Relaxed structures: P63/mmc C(0001) on Fm-3m Co2MnSn(111)

3 cells of C(0001) on 1 of Co2MnSn(111), with [01-10] along [10-1]; the film is strained by −1.3% and −1.3% in the plane and +0.2% along its normal. The learned potential PET-MAD placed the film on the substrate, for up to three pairs of terminations. DFT then relaxed up to 6 Å on each side of the interface, with the rest of the substrate held and the rest of the film rigid, and the same atoms of each slab alone.

The interface (24 C, 8 Co, 4 Mn and 4 Sn atoms), relaxed in r2SCAN+rVV10:
40
Lattice="4.197 0 0 -2.0985 3.6347 0 0 0 38.4" pbc="T T F"
Sn 2.099 1.212 6.573
Co 0 2.423 7.43
Mn 0 0 8.287
Co 2.099 1.212 9.143
Sn 0 2.423 10
Co 0 0 10.857
Mn 2.099 1.212 11.713
Co 0 2.423 12.57
Sn 0 0 13.427
Co 2.101 1.21 14.291
Mn 0.005 2.42 15.154
Co -2.089 3.629 15.974
Sn 2.11 1.204 16.872
Co 0.013 2.415 17.771
Mn -2.083 3.625 18.466
Co 2.121 1.198 19.47
C -0.671 1.197 21.188
C 0.733 1.198 21.189
C -1.369 2.407 21.188
C 1.432 2.408 21.189
C -0.668 3.624 21.187
C 0.728 3.623 21.188
C 0.493 0.493 24.513
C 1.892 0.492 24.512
C -0.207 1.704 24.51
C 2.592 1.704 24.514
C 0.493 2.916 24.513
C 1.892 2.915 24.511
C 0.66 0.242 27.853
C 3.457 0.242 27.853
C 1.359 1.454 27.853
C 2.758 1.454 27.853
C -0.74 2.665 27.853
C 0.66 2.665 27.853
C 0.631 0.235 31.378
C 2.03 0.236 31.378
C -0.069 1.447 31.378
C 2.729 1.447 31.378
C 0.631 2.659 31.378
C 2.03 2.659 31.378

The slab of Fm-3m Co2MnSn(111) alone (8 Co, 4 Mn and 4 Sn atoms), relaxed in r2SCAN+rVV10:
16
Lattice="4.197 0 0 -2.0985 3.6347 0 0 0 25.92" pbc="T T F"
Sn 2.099 1.212 6.535
Co 0 2.423 7.391
Mn 0 0 8.248
Co 2.099 1.212 9.105
Sn 0 2.423 9.961
Co 0 0 10.818
Mn 2.099 1.212 11.675
Co 0 2.423 12.532
Sn 0 0 13.388
Co 2.098 1.212 14.245
Mn -0.001 2.424 15.118
Co 4.195 0.001 15.946
Sn 2.097 1.212 16.8
Co 0 2.423 17.859
Mn 0 0 18.462
Co 2.099 1.211 19.299

The strained slab of P63/mmc C(0001) alone (24 C atoms), relaxed in r2SCAN+rVV10:
24
Lattice="4.197 0 0 -2.0985 3.6347 0 0 0 24" pbc="T T F"
C 0.775 0.006 6.797
C 3.574 0.007 6.797
C 1.475 1.219 6.797
C 2.874 1.218 6.797
C -0.623 2.43 6.797
C 0.775 2.43 6.797
C 0.813 0.038 10.27
C 2.212 0.037 10.271
C 0.114 1.249 10.27
C 2.912 1.25 10.271
C 0.813 2.461 10.27
C 2.212 2.461 10.271
C 0.86 0.032 13.735
C 3.657 0.032 13.735
C 1.559 1.244 13.735
C 2.958 1.244 13.735
C -0.539 2.455 13.735
C 0.86 2.455 13.735
C 0.831 0.025 17.26
C 2.23 0.026 17.26
C 0.132 1.237 17.26
C 2.929 1.237 17.26
C 0.831 2.449 17.26
C 2.23 2.449 17.26

The interface (24 C, 8 Co, 4 Mn and 4 Sn atoms), relaxed in r2SCAN+rVV10:
40
Lattice="4.197 0 0 -2.0985 3.6347 0 0 0 40.32" pbc="T T F"
Co 2.099 1.212 6.95
Mn 0 2.423 7.807
Co 0 0 8.664
Sn 2.099 1.212 9.52
Co 0 2.423 10.377
Mn 0 0 11.234
Co 2.099 1.212 12.09
Sn 0 2.423 12.947
Co 0 0 13.804
Mn 2.098 1.212 14.654
Co -0.002 2.424 15.513
Sn 4.194 0.002 16.364
Co 2.095 1.213 17.219
Mn -0.004 2.425 18.087
Co 4.191 0.003 18.931
Sn 2.095 1.213 19.798
C 0.642 1.201 23.22
C 3.44 1.202 23.22
C 1.342 2.414 23.22
C 2.74 2.413 23.221
C -0.757 3.625 23.219
C 0.642 3.625 23.22
C -0.019 0.036 26.534
C 2.78 0.036 26.534
C 0.682 1.248 26.534
C 2.08 1.247 26.533
C -1.417 2.459 26.532
C -0.018 2.459 26.534
C 0.016 0.07 29.877
C 1.415 0.07 29.877
C -0.683 1.281 29.877
C 2.114 1.281 29.877
C 0.016 2.493 29.877
C 1.415 2.493 29.877
C 1.386 0.063 33.402
C 2.785 0.063 33.402
C -0.712 1.275 33.402
C 0.687 1.275 33.402
C -1.412 2.486 33.402
C 1.386 2.486 33.402

The slab of Fm-3m Co2MnSn(111) alone (8 Co, 4 Mn and 4 Sn atoms), relaxed in r2SCAN+rVV10:
16
Lattice="4.197 0 0 -2.0985 3.6347 0 0 0 25.92" pbc="T T F"
Co 2.099 1.212 6.535
Mn 0 2.423 7.391
Co 0 0 8.248
Sn 2.099 1.212 9.105
Co 0 2.423 9.961
Mn 0 0 10.818
Co 2.099 1.212 11.675
Sn 0 2.423 12.532
Co 0 0 13.388
Mn 2.098 1.212 14.24
Co -0.001 2.424 15.103
Sn 4.196 0.001 15.952
Co 2.097 1.212 16.809
Mn -0.002 2.424 17.68
Co 4.19 0.004 18.513
Sn 2.095 1.214 19.407
